Relaxed structures: P63mc GaN(10-10) on P63/mmc GaS(0001)

2 cells of GaN(10-10) on 3 of GaS(0001), with [1-213] along [1-100]; the film is strained by +3.6% and −2.6% in the plane and +0.1% along its normal. The learned potential PET-MAD placed the film on the substrate, for up to three pairs of terminations. DFT then relaxed up to 6 Å on each side of the interface, with the rest of the substrate held and the rest of the film rigid, and the same atoms of each slab alone.

The strained slab of P63mc GaN(10-10) alone (28 Ga and 28 N atoms), relaxed in r2SCAN+rVV10:
56
Lattice="0 6.198 0 -5.3676 -3.099 0 0 0 30.72" pbc="T T F"
N -2.208 1.285 6.657
N -4.892 2.834 6.657
Ga -3.995 -1.81 6.911
Ga -1.311 2.838 6.911
N -4.887 -0.256 7.532
Ga -1.212 -0.089 7.454
Ga -3.896 1.461 7.454
N -2.203 4.393 7.532
Ga -5.26 -0.901 9.423
N -0.876 0.494 9.374
N -3.56 2.043 9.374
Ga -2.576 3.748 9.423
N -3.555 -1.047 10.312
Ga -2.558 0.68 10.292
Ga -5.242 2.23 10.292
N -0.871 3.601 10.312
Ga -3.909 -1.659 12.135
N -2.218 1.272 12.126
N -4.902 2.821 12.126
Ga -1.225 2.989 12.135
N -4.901 -0.278 13.075
Ga -1.226 -0.109 13.065
Ga -3.909 1.441 13.065
N -2.217 4.37 13.075
Ga -5.25 -0.884 14.895
N -0.876 0.497 14.886
N -3.56 2.047 14.886
Ga -2.567 3.764 14.895
N -3.559 -1.053 15.834
Ga -2.567 0.666 15.825
Ga -5.251 2.216 15.825
N -0.875 3.596 15.834
N -2.218 1.272 17.645
N -4.902 2.821 17.645
Ga -3.909 -1.659 17.655
Ga -1.225 2.989 17.655
N -4.901 -0.278 18.594
Ga -1.226 -0.109 18.585
Ga -3.909 1.441 18.585
N -2.217 4.37 18.594
Ga -5.241 -0.87 20.425
N -0.87 0.503 20.408
N -3.554 2.052 20.408
Ga -2.557 3.779 20.425
Ga -2.576 0.647 21.291
Ga -5.26 2.197 21.291
N -3.56 -1.057 21.351
N -0.876 3.592 21.351
N -2.201 1.291 23.188
N -4.885 2.84 23.188
Ga -3.895 -1.64 23.262
Ga -1.212 3.009 23.262
Ga -1.31 -0.265 23.802
Ga -3.994 1.284 23.802
N -4.892 -0.266 24.07
N -2.208 4.382 24.07
